Relaxed surfaces of Gd2MoO6 (C2/c)

Miller indices refer to the conventional cell with roughly a = 16.5 Å, b = 11.2 Å, c = 5.4 Å, beta = 108.3°. A slab's termination, or an adsorbate's site, needn't be the most stable one. Unless it was free, the lattice is the bulk crystal's, which may come from another functional.

A (42-1) slab with OH added as an adsorbate (24 Gd, 1 H, 12 Mo and 73 O atoms, net moment 1 μB), relaxed in r2SCAN with the first 34 atoms held:
110
Lattice="10.0482 0 0 -3.1716 15.2499 0 0 0 25.2937" pbc="T T F"
O 6.862 1.987 6.489
O 2.231 6.941 6.837
O 4.797 5.027 7.259
O -1.401 14.014 7.349
O 7.604 4.781 7.479
O 0.027 10.123 7.531
O 5.615 11.562 7.538
O 6.621 7.428 7.722
O 8.396 0.051 7.768
O 1.092 2.585 7.78
O 2.805 9.774 7.87
O 2.204 12.367 7.865
Mo 6.985 1.434 8.078
Mo 6.199 5.667 8.058
Gd -2.21 12.113 8.174
Gd 0.643 14.211 8.241
Gd 0.516 0.406 8.335
Gd 3.256 2.937 8.339
O 2.784 15.121 8.255
Gd -0.359 4.029 8.428
Gd -1.248 8.291 8.383
Gd 5.206 9.613 8.388
Mo 1.467 10.788 8.384
Mo 2.392 6.826 8.522
Gd 4.491 13.302 8.451
O 2.052 5.056 8.788
O 7.471 9.886 8.826
O 5.634 2.47 8.906
O 4.058 7.471 8.894
O 2.848 0.797 8.98
O 8.406 2.332 9.009
O 0.923 7.772 9.059
O -0.077 12.33 9.16
O 6.601 13.449 9.322
O 8.606 6.197 9.533
O 5.868 5.382 9.807
O 4.178 11.2 9.936
O 1.396 10.411 10.152
O 3.298 3.075 10.441
O 0.306 0.583 10.592
O -0.072 4.164 10.598
O 5.899 9.053 10.617
O -1.133 8.708 10.664
O 1.417 14.376 10.684
O 4.145 13.953 10.817
O 2.547 6.73 10.947
O -2.096 11.458 10.953
Mo 7.509 9.738 11.113
O 6.976 1.284 11.195
Gd 5.49 3.253 11.2
Gd 2.596 0.887 11.263
Mo 8.562 5.721 11.267
Gd 4.727 6.937 11.306
Gd 1.201 8.421 11.436
Gd 0.206 12.285 11.356
Gd 2.016 4.572 11.534
Gd 6.721 13.78 11.492
Mo 2.893 15.007 11.548
Gd 9.175 2.231 11.592
O 7.683 4.184 11.62
Mo 3.956 10.958 11.689
O 3.506 9.239 11.779
O -1.155 13.965 11.885
O 7.313 6.769 12.011
O -0.018 6.353 12.13
O 2.54 12.003 12.097
O 4.682 1.328 12.203
O 4.301 4.879 12.213
O 5.576 11.645 12.185
O 1.316 2.385 12.349
O 0.012 10.294 12.636
O 7.306 9.521 12.865
O 8.79 0.021 13.058
O 2.797 14.536 13.278
O 4.857 7.276 13.486
O 1.505 8.385 13.639
O 0.455 12.901 13.713
O 6.302 3.107 13.795
O 1.775 4.692 13.809
O 9.049 3.087 13.855
O 3.949 10.769 13.9
O 2.643 0.423 13.967
O -2.69 13.408 14.019
Mo -0.946 13.936 14.273
Gd 5.026 1.434 14.367
Gd 6.968 7.43 14.354
Mo -0.08 9.95 14.41
Gd 6.219 11.135 14.434
Gd 2.613 12.382 14.356
Gd 1.393 2.542 14.457
Gd 4.081 5.07 14.459
O 8.69 5.644 14.595
Gd 0.783 6.511 14.556
Mo 7.694 4.051 14.723
Gd 3.621 8.593 14.654
Mo 5.552 15.005 14.828
O -0.797 8.374 14.934
O -1.418 10.981 14.895
O 4.782 13.126 14.873
O 3.567 2.876 15.004
O 6.253 5.408 15.013
O 5.83 9.176 15.278
O 1.358 10.595 15.281
O 7.275 0.549 15.373
O 0.028 0.728 15.387
O 2.817 6.693 15.476
O -0.698 13.844 15.95
O 7.819 3.461 16.302
O 6.025 13.678 16.473
H 5.333 13.744 17.148

A (42-1) slab with O added as an adsorbate (24 Gd, 12 Mo and 73 O atoms, net moment 2 μB), relaxed in r2SCAN with the first 34 atoms held:
109
Lattice="10.0482 0 0 -3.1716 15.2499 0 0 0 25.2937" pbc="T T F"
O 6.862 1.987 6.489
O 2.231 6.941 6.837
O 4.797 5.027 7.259
O -1.401 14.014 7.349
O 7.604 4.781 7.479
O 0.027 10.123 7.531
O 5.615 11.562 7.538
O 6.621 7.428 7.722
O 8.396 0.051 7.768
O 1.092 2.585 7.78
O 2.805 9.774 7.87
O 2.204 12.367 7.865
Mo 6.985 1.434 8.078
Mo 6.199 5.667 8.058
Gd -2.21 12.113 8.174
Gd 0.643 14.211 8.241
Gd 0.516 0.406 8.335
Gd 3.256 2.937 8.339
O 2.784 15.121 8.255
Gd -0.359 4.029 8.428
Gd -1.248 8.291 8.383
Gd 5.206 9.613 8.388
Mo 1.467 10.788 8.384
Mo 2.392 6.826 8.522
Gd 4.491 13.302 8.451
O 2.052 5.056 8.788
O 7.471 9.886 8.826
O 5.634 2.47 8.906
O 4.058 7.471 8.894
O 2.848 0.797 8.98
O 8.406 2.332 9.009
O 0.923 7.772 9.059
O -0.077 12.33 9.16
O 6.601 13.449 9.322
O 8.602 6.198 9.53
O 5.868 5.38 9.806
O 4.163 11.196 9.936
O 1.402 10.413 10.154
O 3.296 3.079 10.441
O 0.3 0.586 10.591
O -0.078 4.169 10.597
O 5.893 9.062 10.614
O -1.133 8.709 10.659
O 1.427 14.362 10.671
O 4.153 13.952 10.812
O 2.548 6.74 10.946
O -2.097 11.459 10.946
Mo 7.509 9.741 11.102
O 6.973 1.284 11.187
Gd 5.486 3.254 11.205
Gd 2.587 0.891 11.259
Mo 8.559 5.723 11.265
Gd 4.729 6.936 11.306
Gd 1.199 8.426 11.435
Gd 0.212 12.289 11.361
Gd 2.011 4.577 11.531
Gd 6.728 13.787 11.497
Mo 2.895 15.005 11.536
Gd 9.167 2.229 11.593
O 7.682 4.187 11.63
Mo 3.955 10.971 11.69
O 3.511 9.253 11.822
O -1.142 13.973 11.858
O 7.307 6.774 12
O -0.021 6.363 12.123
O 2.544 12.004 12.124
O 4.676 1.311 12.187
O 4.291 4.882 12.21
O 5.576 11.651 12.177
O 1.307 2.393 12.345
O 0.007 10.299 12.638
O 7.305 9.523 12.856
O 8.777 0.039 13.077
O 2.822 14.524 13.265
O 4.857 7.273 13.481
O 1.498 8.388 13.637
O 0.477 12.923 13.728
O 6.261 3.118 13.78
O 1.757 4.694 13.804
O 9.026 3.047 13.866
O 3.98 10.811 13.942
O 2.607 0.421 13.972
O -2.642 13.286 13.953
Gd 6.974 7.415 14.349
Mo -0.958 13.916 14.273
Gd 4.953 1.44 14.359
Mo -0.059 9.933 14.411
Gd 6.253 11.099 14.402
Gd 2.645 12.406 14.394
Gd 1.361 2.546 14.451
Gd 4.071 5.077 14.459
O 8.68 5.617 14.563
Gd 0.774 6.511 14.559
Gd 3.622 8.604 14.64
Mo 7.664 4.037 14.712
Mo 5.314 14.986 14.825
O -0.791 8.354 14.928
O -1.397 10.946 14.924
O 3.524 2.894 15.008
O 6.243 5.408 15.018
O 4.836 13.217 15.004
O -0.01 0.645 15.316
O 7.079 0.634 15.32
O 5.845 9.16 15.263
O 1.384 10.591 15.267
O 2.814 6.706 15.462
O -0.755 13.821 15.955
O 7.788 3.455 16.293
O 6.004 14.812 16.819

A (42-1) slab with O added as an adsorbate (24 Gd, 12 Mo and 73 O atoms), relaxed in r2SCAN with the first 34 atoms held:
109
Lattice="10.0482 0 0 -3.1716 15.2499 0 0 0 25.2937" pbc="T T F"
O 6.862 1.987 6.489
O 2.231 6.941 6.837
O 4.797 5.027 7.259
O -1.401 14.014 7.349
O 7.604 4.781 7.479
O 0.027 10.123 7.531
O 5.615 11.562 7.538
O 6.621 7.428 7.722
O 8.396 0.051 7.768
O 1.092 2.585 7.78
O 2.805 9.774 7.87
O 2.204 12.367 7.865
Mo 6.985 1.434 8.078
Mo 6.199 5.667 8.058
Gd -2.21 12.113 8.174
Gd 0.643 14.211 8.241
Gd 0.516 0.406 8.335
Gd 3.256 2.937 8.339
O 2.784 15.121 8.255
Gd -0.359 4.029 8.428
Gd -1.248 8.291 8.383
Gd 5.206 9.613 8.388
Mo 1.467 10.788 8.384
Mo 2.392 6.826 8.522
Gd 4.491 13.302 8.451
O 2.052 5.056 8.788
O 7.471 9.886 8.826
O 5.634 2.47 8.906
O 4.058 7.471 8.894
O 2.848 0.797 8.98
O 8.406 2.332 9.009
O 0.923 7.772 9.059
O -0.077 12.33 9.16
O 6.601 13.449 9.322
O 8.604 6.196 9.531
O 5.87 5.379 9.806
O 4.166 11.196 9.933
O 1.399 10.412 10.154
O 3.299 3.079 10.439
O 0.299 0.587 10.595
O -0.079 4.168 10.599
O 5.894 9.061 10.615
O -1.132 8.708 10.659
O 1.43 14.359 10.673
O 4.158 13.95 10.815
O 2.549 6.739 10.944
O -2.097 11.456 10.949
Mo 7.509 9.739 11.104
O 6.978 1.281 11.181
Gd 5.491 3.253 11.2
Gd 2.588 0.891 11.26
Mo 8.563 5.719 11.266
Gd 4.731 6.936 11.304
Gd 1.2 8.425 11.434
Gd 0.211 12.283 11.357
Gd 2.014 4.579 11.521
Gd 6.721 13.793 11.505
Mo 2.897 15.003 11.535
Gd 9.168 2.225 11.604
O 7.684 4.184 11.635
Mo 3.956 10.966 11.687
O 3.51 9.247 11.808
O -1.145 13.97 11.857
O 7.311 6.771 12.002
O -0.018 6.361 12.125
O 2.543 11.999 12.114
O 4.681 1.309 12.181
O 4.296 4.881 12.207
O 5.574 11.65 12.18
O 1.315 2.402 12.341
O 0.006 10.295 12.64
O 7.305 9.521 12.859
O 8.792 0.048 13.106
O 2.828 14.521 13.265
O 4.857 7.271 13.481
O 1.5 8.386 13.637
O 0.47 12.912 13.715
O 6.274 3.103 13.776
O 1.766 4.697 13.799
O 2.609 0.431 13.946
O 9.039 3.042 13.873
O 3.975 10.795 13.929
O -2.648 13.298 13.963
Gd 6.977 7.412 14.346
Mo -0.956 13.924 14.252
Gd 4.957 1.436 14.353
Gd 1.384 2.571 14.444
Mo -0.065 9.93 14.412
Gd 6.249 11.096 14.405
Gd 2.628 12.386 14.384
Gd 4.078 5.084 14.454
O 8.687 5.612 14.573
Gd 0.774 6.511 14.557
Gd 3.623 8.599 14.644
Mo 7.67 4.029 14.711
Mo 5.267 14.945 14.845
O -0.794 8.35 14.927
O -1.403 10.942 14.926
O 3.536 2.9 15.004
O 6.248 5.402 15.006
O 4.782 13.184 15.02
O 5.845 9.156 15.265
O 1.375 10.584 15.275
O 7.041 0.586 15.353
O -0.03 0.727 15.397
O 2.813 6.703 15.465
O -0.737 13.849 15.932
O 7.776 3.446 16.291
O 6.471 14.928 16.345

A (42-1) slab with O added as an adsorbate (24 Gd, 12 Mo and 73 O atoms, net moment 2 μB), relaxed in r2SCAN with the first 34 atoms held:
109
Lattice="10.0482 0 0 -3.1716 15.2499 0 0 0 25.2937" pbc="T T F"
O 6.862 1.987 6.489
O 2.231 6.941 6.837
O 4.797 5.027 7.259
O -1.401 14.014 7.349
O 7.604 4.781 7.479
O 0.027 10.123 7.531
O 5.615 11.562 7.538
O 6.621 7.428 7.722
O 8.396 0.051 7.768
O 1.092 2.585 7.78
O 2.805 9.774 7.87
O 2.204 12.367 7.865
Mo 6.985 1.434 8.078
Mo 6.199 5.667 8.058
Gd -2.21 12.113 8.174
Gd 0.643 14.211 8.241
Gd 0.516 0.406 8.335
Gd 3.256 2.937 8.339
O 2.784 15.121 8.255
Gd -0.359 4.029 8.428
Gd -1.248 8.291 8.383
Gd 5.206 9.613 8.388
Mo 1.467 10.788 8.384
Mo 2.392 6.826 8.522
Gd 4.491 13.302 8.451
O 2.052 5.056 8.788
O 7.471 9.886 8.826
O 5.634 2.47 8.906
O 4.058 7.471 8.894
O 2.848 0.797 8.98
O 8.406 2.332 9.009
O 0.923 7.772 9.059
O -0.077 12.33 9.16
O 6.601 13.449 9.322
O 8.603 6.198 9.531
O 5.868 5.38 9.806
O 4.164 11.196 9.935
O 1.401 10.413 10.154
O 3.295 3.079 10.44
O 0.301 0.584 10.592
O -0.078 4.168 10.598
O 5.895 9.059 10.613
O -1.131 8.71 10.659
O 1.426 14.363 10.672
O 4.152 13.952 10.814
O 2.548 6.739 10.946
O -2.094 11.458 10.947
Mo 7.51 9.74 11.102
O 6.973 1.284 11.185
Gd 5.487 3.254 11.203
Gd 2.587 0.891 11.26
Mo 8.561 5.722 11.265
Gd 4.729 6.936 11.305
Gd 1.2 8.425 11.434
Gd 0.213 12.287 11.359
Gd 2.012 4.577 11.53
Gd 6.728 13.786 11.497
Mo 2.893 15.006 11.536
Gd 9.167 2.229 11.594
O 7.682 4.186 11.63
Mo 3.956 10.969 11.689
O 3.511 9.251 11.815
O -1.142 13.972 11.862
O 7.309 6.773 12.001
O -0.019 6.362 12.124
O 2.545 12.003 12.12
O 4.675 1.315 12.185
O 4.292 4.882 12.21
O 5.578 11.649 12.174
O 1.309 2.394 12.344
O 0.009 10.299 12.639
O 7.308 9.523 12.857
O 8.773 0.041 13.073
O 2.816 14.527 13.266
O 4.857 7.274 13.481
O 1.501 8.387 13.636
O 0.478 12.918 13.727
O 6.265 3.115 13.782
O 1.76 4.693 13.803
O 9.029 3.048 13.865
O 3.981 10.805 13.934
O 2.613 0.423 13.966
O -2.645 13.295 13.962
Gd 6.974 7.418 14.347
Mo -0.953 13.918 14.268
Gd 4.958 1.44 14.357
Mo -0.058 9.935 14.411
Gd 6.253 11.102 14.399
Gd 2.648 12.405 14.388
Gd 1.365 2.547 14.451
Gd 4.073 5.077 14.457
O 8.683 5.618 14.565
Gd 0.776 6.511 14.557
Gd 3.624 8.603 14.642
Mo 7.666 4.038 14.712
Mo 5.32 14.981 14.822
O -0.789 8.357 14.928
O -1.396 10.949 14.923
O 3.528 2.893 15.008
O 6.245 5.409 15.014
O 4.832 13.209 14.981
O 7.084 0.617 15.331
O -0.015 0.665 15.315
O 5.845 9.161 15.263
O 1.386 10.591 15.268
O 2.815 6.704 15.462
O -0.751 13.83 15.95
O 7.788 3.457 16.293
O 6.087 14.723 16.776

A (42-1) slab with O2H added as an adsorbate (24 Gd, 1 H, 12 Mo and 74 O atoms, net moment 1 μB), relaxed in r2SCAN with the first 34 atoms held:
111
Lattice="10.0482 0 0 -3.1716 15.2499 0 0 0 25.2937" pbc="T T F"
O 6.862 1.987 6.489
O 2.231 6.941 6.837
O 4.797 5.027 7.259
O -1.401 14.014 7.349
O 7.604 4.781 7.479
O 0.027 10.123 7.531
O 5.615 11.562 7.538
O 6.621 7.428 7.722
O 8.396 0.051 7.768
O 1.092 2.585 7.78
O 2.805 9.774 7.87
O 2.204 12.367 7.865
Mo 6.985 1.434 8.078
Mo 6.199 5.667 8.058
Gd -2.21 12.113 8.174
Gd 0.643 14.211 8.241
Gd 0.516 0.406 8.335
Gd 3.256 2.937 8.339
O 2.784 15.121 8.255
Gd -0.359 4.029 8.428
Gd -1.248 8.291 8.383
Gd 5.206 9.613 8.388
Mo 1.467 10.788 8.384
Mo 2.392 6.826 8.522
Gd 4.491 13.302 8.451
O 2.052 5.056 8.788
O 7.471 9.886 8.826
O 5.634 2.47 8.906
O 4.058 7.471 8.894
O 2.848 0.797 8.98
O 8.406 2.332 9.009
O 0.923 7.772 9.059
O -0.077 12.33 9.16
O 6.601 13.449 9.322
O 8.603 6.196 9.533
O 5.866 5.379 9.807
O 4.161 11.19 9.935
O 1.405 10.414 10.155
O 3.289 3.081 10.442
O 0.303 0.587 10.587
O -0.078 4.166 10.599
O 5.895 9.061 10.616
O -1.131 8.711 10.661
O 1.431 14.363 10.67
O 4.153 13.948 10.801
O -2.092 11.459 10.946
O 2.547 6.739 10.95
Mo 7.511 9.742 11.103
O 6.962 1.29 11.169
Gd 5.48 3.256 11.203
Gd 2.586 0.893 11.258
Mo 8.563 5.717 11.267
Gd 4.728 6.934 11.306
Gd 1.199 8.426 11.435
Gd 0.22 12.29 11.361
Gd 2.005 4.574 11.543
Gd 6.736 13.785 11.494
Mo 2.9 15.004 11.528
Gd 9.159 2.221 11.589
O 7.681 4.183 11.631
Mo 3.96 10.971 11.69
O 3.514 9.254 11.837
O -1.129 13.976 11.847
O 7.314 6.771 12.004
O -0.016 6.357 12.127
O 2.554 12.005 12.129
O 4.671 1.315 12.189
O 4.283 4.882 12.215
O 5.58 11.652 12.173
O 1.296 2.385 12.356
O 0.014 10.303 12.645
O 7.311 9.528 12.859
O 8.755 0.063 13.015
O 2.828 14.526 13.258
O 4.867 7.273 13.478
O 1.501 8.386 13.636
O 0.497 12.932 13.739
O 6.23 3.157 13.797
O 1.747 4.67 13.819
O 8.999 3.027 13.887
O -2.621 13.255 13.916
O 2.579 0.413 13.988
O 3.998 10.822 13.952
Mo -0.955 13.901 14.276
Gd 4.958 1.443 14.356
Gd 6.975 7.424 14.351
Mo -0.043 9.934 14.417
Gd 6.261 11.114 14.402
Gd 2.683 12.43 14.399
Gd 1.34 2.515 14.462
Gd 4.077 5.058 14.462
O 8.68 5.611 14.563
Gd 0.779 6.505 14.552
Gd 3.629 8.605 14.626
Mo 7.654 4.044 14.73
Mo 5.323 15.05 14.773
O -0.777 8.356 14.939
O -1.38 10.945 14.937
O 3.504 2.878 15.027
O 6.241 5.429 15.048
O 4.872 13.268 15.023
O 7.075 0.708 15.275
O 5.851 9.165 15.267
O 1.402 10.596 15.268
O -0.104 0.521 15.442
O 2.82 6.702 15.456
O -0.78 13.801 15.963
O 7.781 3.481 16.319
O 5.032 14.662 17.411
O 8.792 0.37 18.105
H 8.435 0.274 19.009

A (42-1) slab with O2H added as an adsorbate (24 Gd, 1 H, 12 Mo and 74 O atoms, net moment 1 μB), relaxed in r2SCAN with the first 34 atoms held:
111
Lattice="10.0482 0 0 -3.1716 15.2499 0 0 0 25.2937" pbc="T T F"
O 6.862 1.987 6.489
O 2.231 6.941 6.837
O 4.797 5.027 7.259
O -1.401 14.014 7.349
O 7.604 4.781 7.479
O 0.027 10.123 7.531
O 5.615 11.562 7.538
O 6.621 7.428 7.722
O 8.396 0.051 7.768
O 1.092 2.585 7.78
O 2.805 9.774 7.87
O 2.204 12.367 7.865
Mo 6.985 1.434 8.078
Mo 6.199 5.667 8.058
Gd -2.21 12.113 8.174
Gd 0.643 14.211 8.241
Gd 0.516 0.406 8.335
Gd 3.256 2.937 8.339
O 2.784 15.121 8.255
Gd -0.359 4.029 8.428
Gd -1.248 8.291 8.383
Gd 5.206 9.613 8.388
Mo 1.467 10.788 8.384
Mo 2.392 6.826 8.522
Gd 4.491 13.302 8.451
O 2.052 5.056 8.788
O 7.471 9.886 8.826
O 5.634 2.47 8.906
O 4.058 7.471 8.894
O 2.848 0.797 8.98
O 8.406 2.332 9.009
O 0.923 7.772 9.059
O -0.077 12.33 9.16
O 6.601 13.449 9.322
O 8.601 6.199 9.533
O 5.865 5.382 9.807
O 4.162 11.184 9.946
O 1.408 10.414 10.156
O 3.286 3.083 10.44
O 0.304 0.585 10.584
O -0.077 4.168 10.596
O 5.895 9.059 10.618
O -1.132 8.707 10.662
O 1.433 14.358 10.669
O 4.151 13.939 10.802
O -2.094 11.457 10.947
O 2.547 6.744 10.952
Mo 7.511 9.74 11.107
O 6.962 1.284 11.166
Gd 5.478 3.259 11.198
Gd 2.582 0.895 11.257
Mo 8.561 5.715 11.265
Gd 4.729 6.934 11.31
Gd 1.196 8.426 11.437
Gd 0.222 12.289 11.362
Gd 2.003 4.577 11.543
Gd 6.737 13.782 11.496
Mo 2.902 14.999 11.527
Gd 9.158 2.218 11.577
O 7.679 4.178 11.611
Mo 3.963 10.976 11.701
O -1.128 13.976 11.845
O 3.52 9.259 11.868
O 7.316 6.762 12.017
O -0.021 6.35 12.134
O 2.554 12.003 12.143
O 4.67 1.318 12.174
O 4.279 4.884 12.211
O 5.581 11.655 12.187
O 1.291 2.389 12.352
O 0.01 10.301 12.641
O 7.309 9.528 12.861
O 8.754 0.049 13.004
O 2.82 14.528 13.259
O 4.873 7.262 13.486
O 1.495 8.383 13.636
O 0.496 12.93 13.737
O 6.219 3.179 13.771
O 1.746 4.676 13.817
O 8.976 3.031 13.868
O -2.617 13.252 13.917
O 2.589 0.42 13.973
O 4.005 10.842 13.983
Gd 4.938 1.446 14.335
Mo -0.952 13.906 14.269
Gd 6.977 7.417 14.365
Mo -0.044 9.927 14.413
Gd 6.27 11.112 14.418
Gd 2.679 12.439 14.418
Gd 1.343 2.517 14.459
Gd 4.075 5.066 14.46
O 8.681 5.578 14.608
Gd 0.777 6.502 14.563
Gd 3.628 8.61 14.619
Mo 7.638 4.022 14.734
Mo 5.318 15.09 14.77
O -0.785 8.347 14.928
O -1.38 10.938 14.937
O 3.501 2.886 15.015
O 6.246 5.411 15.07
O 4.865 13.324 15.053
O 7.077 0.805 15.201
O 5.856 9.158 15.261
O 1.4 10.591 15.26
O -0.089 0.579 15.394
O 2.821 6.708 15.448
O -0.776 13.816 15.953
O 7.751 3.373 16.312
H 7.863 1.585 17.04
O 5.104 15.026 17.316
O 8.018 0.969 17.81

A (42-1) slab (24 Gd, 12 Mo and 72 O atoms), relaxed in r2SCAN with the first 34 atoms held:
108
Lattice="10.0482 0 0 -3.1716 15.2499 0 0 0 25.2937" pbc="T T F"
O 6.862 1.987 6.489
O 2.231 6.941 6.837
O 4.797 5.027 7.259
O -1.401 14.014 7.349
O 7.604 4.781 7.479
O 0.027 10.123 7.531
O 5.615 11.562 7.538
O 6.621 7.428 7.722
O 8.396 0.051 7.768
O 1.092 2.585 7.78
O 2.805 9.774 7.87
O 2.204 12.367 7.865
Mo 6.985 1.434 8.078
Mo 6.199 5.667 8.058
Gd -2.21 12.113 8.174
Gd 0.643 14.211 8.241
Gd 0.516 0.406 8.335
Gd 3.256 2.937 8.339
O 2.784 15.121 8.255
Gd -0.359 4.029 8.428
Gd -1.248 8.291 8.383
Gd 5.206 9.613 8.388
Mo 1.467 10.788 8.384
Mo 2.392 6.826 8.522
Gd 4.491 13.302 8.451
O 2.052 5.056 8.788
O 7.471 9.886 8.826
O 5.634 2.47 8.906
O 4.058 7.471 8.894
O 2.848 0.797 8.98
O 8.406 2.332 9.009
O 0.923 7.772 9.059
O -0.077 12.33 9.16
O 6.601 13.449 9.322
O 8.601 6.196 9.533
O 5.867 5.377 9.806
O 4.159 11.19 9.94
O 1.406 10.415 10.156
O 3.291 3.079 10.443
O 0.307 0.59 10.582
O -0.079 4.169 10.598
O 5.893 9.063 10.615
O -1.13 8.713 10.66
O 1.433 14.358 10.673
O 4.154 13.947 10.798
O -2.097 11.46 10.946
O 2.547 6.742 10.95
Mo 7.509 9.742 11.102
O 6.955 1.288 11.157
Gd 5.478 3.251 11.21
Gd 2.583 0.895 11.258
Mo 8.562 5.719 11.268
Gd 4.73 6.932 11.304
Gd 1.198 8.428 11.434
Gd 0.219 12.292 11.362
Gd 2.005 4.576 11.539
Gd 6.735 13.788 11.492
Mo 2.903 15.003 11.529
Gd 9.159 2.22 11.587
O 7.682 4.184 11.639
Mo 3.956 10.978 11.695
O -1.131 13.978 11.846
O 3.514 9.261 11.852
O 7.311 6.774 11.999
O -0.016 6.363 12.123
O 2.548 12.008 12.136
O 4.668 1.301 12.198
O 4.281 4.881 12.214
O 5.573 11.659 12.182
O 1.298 2.392 12.353
O 0.01 10.306 12.641
O 7.307 9.53 12.857
O 8.77 0.094 12.99
O 2.864 14.525 13.263
O 4.863 7.272 13.475
O 1.493 8.39 13.636
O 0.494 12.948 13.736
O 6.231 3.138 13.787
O 1.739 4.673 13.816
O 9.003 3.001 13.891
O -2.64 13.251 13.904
O 2.536 0.416 14.005
O 3.994 10.835 13.969
Gd 6.973 7.419 14.346
Mo -0.974 13.896 14.274
Gd 4.947 1.442 14.368
Mo -0.05 9.932 14.413
Gd 6.26 11.108 14.409
Gd 2.665 12.43 14.413
Gd 1.333 2.535 14.458
Gd 4.071 5.065 14.461
O 8.68 5.6 14.541
Gd 0.773 6.51 14.555
Gd 3.626 8.609 14.621
Mo 7.651 4.036 14.718
Mo 5.266 15.054 14.738
O -0.787 8.353 14.931
O -1.387 10.947 14.928
O 3.496 2.886 15.016
O 6.24 5.42 15.028
O 4.845 13.292 15.075
O 7.033 0.69 15.317
O 5.849 9.159 15.259
O 1.391 10.597 15.265
O 2.817 6.706 15.446
O 9.84 0.444 15.538
O -0.808 13.783 15.958
O 7.775 3.484 16.307

A (42-1) slab with H added as an adsorbate (24 Gd, 1 H, 12 Mo and 72 O atoms, net moment 1 μB), relaxed in r2SCAN with the first 54 atoms held:
109
Lattice="10.0482 0 0 -3.1716 15.2499 0 0 0 25.2937" pbc="T T F"
O 6.867 1.989 6.485
O 2.232 6.938 6.834
O 4.801 5.029 7.255
O -1.395 14.014 7.347
O 7.607 4.783 7.477
O 0.03 10.125 7.528
O 5.62 11.562 7.534
O 6.625 7.43 7.718
O 8.4 0.051 7.765
O 1.096 2.585 7.777
O 2.808 9.775 7.866
O 2.207 12.368 7.862
Mo 6.989 1.435 8.074
Mo 6.202 5.668 8.055
Gd -2.205 12.112 8.173
Gd 0.647 14.211 8.239
O 2.789 15.121 8.249
Gd 0.521 0.406 8.332
Gd 3.259 2.937 8.336
Gd -0.355 4.029 8.425
Gd -1.245 8.291 8.38
Gd 5.21 9.612 8.384
Mo 1.471 10.789 8.381
Gd 4.496 13.302 8.447
Mo 2.395 6.825 8.518
O 2.056 5.055 8.787
O 7.475 9.886 8.824
O 5.637 2.47 8.902
O 4.062 7.47 8.889
O 2.852 0.797 8.978
O 8.409 2.333 9.006
O 0.928 7.773 9.055
O -0.072 12.331 9.158
O 6.605 13.449 9.319
O 8.605 6.197 9.531
O 5.87 5.378 9.803
O 4.162 11.19 9.936
O 1.411 10.416 10.152
O 3.295 3.079 10.441
O 0.311 0.59 10.58
O -0.075 4.17 10.595
O 5.897 9.062 10.613
O -1.127 8.712 10.657
O 1.437 14.359 10.67
O 4.157 13.947 10.794
O 2.552 6.743 10.947
O -2.093 11.46 10.942
Mo 7.513 9.742 11.1
O 6.959 1.288 11.154
Gd 5.482 3.251 11.207
Gd 2.587 0.895 11.255
Mo 8.566 5.719 11.265
Gd 4.734 6.932 11.302
Gd 0.222 12.293 11.36
Gd 1.236 8.454 11.425
Gd 2.004 4.581 11.527
Gd 6.734 13.765 11.489
Mo 2.912 14.993 11.518
Gd 9.158 2.208 11.552
O 7.679 4.185 11.633
Mo 3.984 10.979 11.73
O -1.125 13.989 11.865
O 7.314 6.77 12.004
O 3.465 9.221 11.972
O -0.009 6.343 12.141
O 4.665 1.33 12.201
O 4.289 4.863 12.197
O 5.591 11.77 12.217
O 2.503 12.003 12.219
O 1.29 2.416 12.365
O 0.012 10.278 12.662
O 7.307 9.536 12.864
O 8.776 0.124 12.972
O 2.85 14.561 13.268
O 4.82 7.185 13.506
O 1.478 8.295 13.661
O 0.461 12.944 13.773
O 8.941 3.025 13.904
O 6.123 3.231 13.856
O 1.804 4.716 13.856
O -2.639 13.277 13.934
O 2.557 0.447 13.997
O 4.029 10.889 14.077
Gd 6.943 7.448 14.349
Mo -0.979 13.925 14.289
Gd 4.923 1.401 14.359
Gd 4.19 4.954 14.394
Gd 3.627 8.731 14.438
Mo -0.068 9.921 14.428
Gd 6.271 11.147 14.375
Gd 2.653 12.471 14.396
Gd 1.34 2.517 14.465
O 8.643 5.611 14.53
Gd 0.659 6.469 14.488
Mo 5.278 15.131 14.725
Mo 7.619 4.043 14.756
O -0.813 8.336 14.948
O 3.487 2.867 15.042
O -1.38 10.949 14.965
O 6.242 5.461 15.143
O 4.855 13.396 15.092
O 5.817 9.154 15.21
O 1.402 10.55 15.246
O 7.04 0.785 15.28
O 9.869 0.542 15.5
O 2.813 6.743 15.681
O -0.814 13.848 15.978
O 7.787 3.503 16.346
H 2.949 6.692 16.631
